Relaxed structures: R-3m Al4C3(0001) on Fd-3m Ge(100)

5 cells of Al4C3(0001) on 3 of Ge(100), with [10-10] along [001]; the film is strained by +1.9% and −1.9% in the plane and +0.1% along its normal. The learned potential PET-MAD placed the film on the substrate, for up to three pairs of terminations. DFT then relaxed up to 6 Å on each side of the interface, with the rest of the substrate held and the rest of the film rigid, and the same atoms of each slab alone.

The interface (60 Al, 45 C, 48 Ge and 6 H atoms), relaxed in r2SCAN+rVV10:
159
Lattice="4.0008 4.0008 0 -8.0016 4.0008 0 0 0 60.48" pbc="T T F"
H -2.807 2.016 6.825
H -1.188 2.007 6.83
H 1.194 2.016 6.825
H -5.189 6.008 6.83
H -2.807 6.016 6.825
H -1.188 6.008 6.83
Ge -3.996 2.009 7.769
Ge 0.005 2.009 7.769
Ge -3.996 6.01 7.769
Ge 0.003 0.008 9.147
Ge -3.997 4.009 9.147
Ge 0.003 4.009 9.147
Ge -5.998 4.005 10.556
Ge -1.997 4.005 10.556
Ge 2.004 4.005 10.556
Ge -2 2.005 11.977
Ge 2.001 2.005 11.977
Ge -2 6.005 11.977
Ge -4.001 2 13.393
Ge 0 2 13.393
Ge -4.001 6.001 13.393
Ge 0 0 14.808
Ge -4.001 4.001 14.808
Ge 0 4.001 14.808
Ge -6.001 4.001 16.222
Ge -2 4.001 16.222
Ge 2 4.001 16.222
Ge -2 2 17.637
Ge 2 2 17.637
Ge -2 6.001 17.637
Ge -4.001 2 19.051
Ge 0 2 19.051
Ge -4.001 6.001 19.051
Ge 0 0 20.466
Ge -4.001 4.001 20.466
Ge 0 4.001 20.466
Ge -6.001 4.001 21.88
Ge -2 4.001 21.88
Ge 2 4.001 21.88
Ge -2 2 23.295
Ge 2 2 23.295
Ge -2 6.001 23.295
Ge -0.009 1.938 24.683
Ge -4.001 6.025 24.688
Ge 0.019 5.961 24.74
Ge 0.018 3.881 26.115
Ge -4.034 4.036 26.067
Ge -4.012 7.984 26.166
Ge -2.029 3.944 27.456
Ge 1.995 3.837 27.583
Ge -5.987 4.025 27.6
Ge -2.429 1.93 28.724
Ge -1.374 5.981 28.796
Ge -4.872 5.854 28.863
Al -0.966 2.587 30.798
Al 2.235 3.495 30.848
Al -6.574 4.224 30.756
Al -3.304 4.963 30.835
Al 0.066 5.79 30.903
C -1.911 6.357 30.948
C -5.187 5.581 31.049
C -0.358 0.748 31.181
C 0.404 3.916 31.193
C -2.752 3.229 31.331
Al -5.176 5.574 33.032
Al -1.918 6.329 32.997
Al -0.352 0.744 33.086
Al 0.412 3.909 33.096
Al -2.751 3.17 33.188
C -6.451 4.213 34.023
C -0.872 2.616 34.135
C 2.327 3.412 34.074
C -3.283 5.075 34.06
C -0.1 5.828 34.083
Al -2.182 1.285 35.074
Al 1.004 2.114 35.075
Al -4.64 3.718 35.062
Al -1.383 4.54 35.084
Al -3.782 6.882 35.058
C -2.208 1.298 36.983
C 0.993 2.099 36.983
C -4.609 3.699 36.983
C -1.408 4.499 36.983
C -3.808 6.899 36.983
Al -0.852 2.654 37.322
Al 2.349 3.454 37.322
Al -6.453 4.254 37.322
Al -3.253 5.054 37.322
Al -0.052 5.855 37.322
Al -2.214 1.291 39.141
Al 0.987 2.091 39.141
Al -4.614 3.691 39.141
Al -1.413 4.492 39.141
Al -3.814 6.892 39.141
C -0.858 2.646 39.479
C 2.343 3.446 39.479
C -6.459 4.247 39.479
C -3.259 5.047 39.479
C -0.058 5.847 39.479
Al -0.875 2.631 41.393
Al 2.325 3.431 41.393
Al -6.476 4.231 41.393
Al -3.276 5.032 41.393
Al -0.075 5.832 41.393
C -2.198 1.306 42.386
C 1.002 2.107 42.386
C -4.599 3.707 42.386
C -1.398 4.507 42.386
C -3.799 6.907 42.386
Al -0.321 0.781 43.379
Al -2.721 3.182 43.379
Al 0.479 3.982 43.379
Al -5.122 5.582 43.379
Al -1.921 6.383 43.379
C -0.341 0.765 45.293
C -2.742 3.165 45.293
C 0.459 3.966 45.293
C -5.142 5.566 45.293
C -1.941 6.366 45.293
Al -2.186 1.32 45.632
Al 1.015 2.12 45.632
Al -4.586 3.721 45.632
Al -1.386 4.521 45.632
Al -3.786 6.921 45.632
Al -0.347 0.757 47.45
Al -2.747 3.158 47.45
Al 0.454 3.958 47.45
Al -5.148 5.558 47.45
Al -1.947 6.359 47.45
C -2.192 1.313 47.789
C 1.009 2.113 47.789
C -4.592 3.713 47.789
C -1.391 4.513 47.789
C -3.792 6.914 47.789
Al -2.198 1.303 49.699
Al 1.002 2.103 49.699
Al -4.599 3.704 49.699
Al -1.398 4.504 49.699
Al -3.798 6.904 49.699
C -0.319 0.782 50.68
C -2.72 3.183 50.68
C 0.481 3.983 50.68
C -5.12 5.583 50.68
C -1.92 6.384 50.68
Al -0.837 2.662 51.688
Al 2.363 3.462 51.688
Al -6.438 4.262 51.688
Al -3.238 5.062 51.688
Al -0.037 5.862 51.688
C -0.853 2.651 53.63
C 2.347 3.452 53.63
C -6.455 4.252 53.63
C -3.254 5.052 53.63
C -0.053 5.852 53.63
Al -0.299 0.806 53.869
Al -2.699 3.206 53.869
Al 0.501 4.006 53.869
Al -5.1 5.607 53.869
Al -1.899 6.407 53.869

The strained slab of R-3m Al4C3(0001) alone (60 Al and 45 C atoms), relaxed in r2SCAN+rVV10:
105
Lattice="4.0008 4.0008 0 -8.0016 4.0008 0 0 0 36" pbc="T T F"
Al -0.857 2.435 6.53
Al 2.344 3.235 6.529
Al -6.458 4.035 6.529
Al -3.258 4.836 6.529
Al -0.057 5.636 6.529
C -0.303 0.589 6.753
C -2.703 2.989 6.753
C 0.497 3.79 6.753
C -5.104 5.389 6.753
C -1.904 6.189 6.753
Al -0.317 0.576 8.69
Al -2.717 2.976 8.69
Al 0.483 3.776 8.69
Al -5.118 5.377 8.69
Al -1.917 6.177 8.69
C -0.837 2.456 9.692
C 2.364 3.257 9.692
C -6.438 4.057 9.692
C -3.237 4.857 9.692
C -0.037 5.657 9.691
Al -2.157 1.136 10.684
Al 1.044 1.937 10.684
Al -4.558 3.537 10.684
Al -1.357 4.337 10.684
Al -3.757 6.737 10.684
C -2.167 1.128 12.596
C 1.033 1.928 12.596
C -4.568 3.528 12.596
C -1.367 4.328 12.596
C -3.768 6.729 12.596
Al -0.812 2.483 12.935
Al 2.389 3.284 12.935
Al -6.413 4.084 12.935
Al -3.212 4.884 12.935
Al -0.011 5.684 12.935
Al -2.173 1.12 14.754
Al 1.028 1.921 14.754
Al -4.573 3.521 14.754
Al -1.373 4.321 14.754
Al -3.773 6.721 14.754
C -0.817 2.476 15.092
C 2.383 3.276 15.092
C -6.419 4.076 15.092
C -3.218 4.876 15.092
C -0.017 5.676 15.092
Al -0.835 2.461 17.006
Al 2.366 3.261 17.006
Al -6.436 4.061 17.006
Al -3.235 4.861 17.006
Al -0.035 5.661 17.006
C -2.158 1.136 17.999
C 1.043 1.936 17.999
C -4.558 3.536 17.999
C -1.357 4.336 17.999
C -3.758 6.737 17.999
Al -0.28 0.611 18.992
Al -2.681 3.011 18.992
Al 0.52 3.811 18.992
Al -5.081 5.412 18.992
Al -1.881 6.212 18.992
C -0.301 0.594 20.905
C -2.701 2.995 20.905
C 0.5 3.795 20.905
C -5.101 5.395 20.905
C -1.901 6.196 20.905
Al -2.145 1.15 21.245
Al 1.056 1.95 21.245
Al -4.546 3.55 21.245
Al -1.345 4.35 21.245
Al -3.745 6.751 21.245
Al -0.306 0.587 23.063
Al -2.707 2.987 23.063
Al 0.494 3.788 23.063
Al -5.107 5.388 23.063
Al -1.906 6.188 23.063
C -2.151 1.142 23.401
C 1.05 1.942 23.401
C -4.551 3.542 23.401
C -1.351 4.343 23.401
C -3.751 6.743 23.401
Al -2.158 1.133 25.312
Al 1.043 1.933 25.312
Al -4.558 3.533 25.312
Al -1.357 4.333 25.312
Al -3.758 6.734 25.312
C -0.279 0.612 26.293
C -2.679 3.012 26.293
C 0.521 3.813 26.293
C -5.08 5.413 26.293
C -1.879 6.213 26.293
Al -0.797 2.491 27.301
Al 2.404 3.291 27.301
Al -6.398 4.091 27.301
Al -3.197 4.891 27.301
Al 0.003 5.692 27.301
C -0.813 2.481 29.243
C 2.388 3.281 29.243
C -6.414 4.081 29.243
C -3.213 4.881 29.243
C -0.013 5.681 29.243
Al -0.258 0.635 29.482
Al -2.659 3.035 29.482
Al 0.542 3.836 29.482
Al -5.059 5.436 29.482
Al -1.858 6.236 29.482
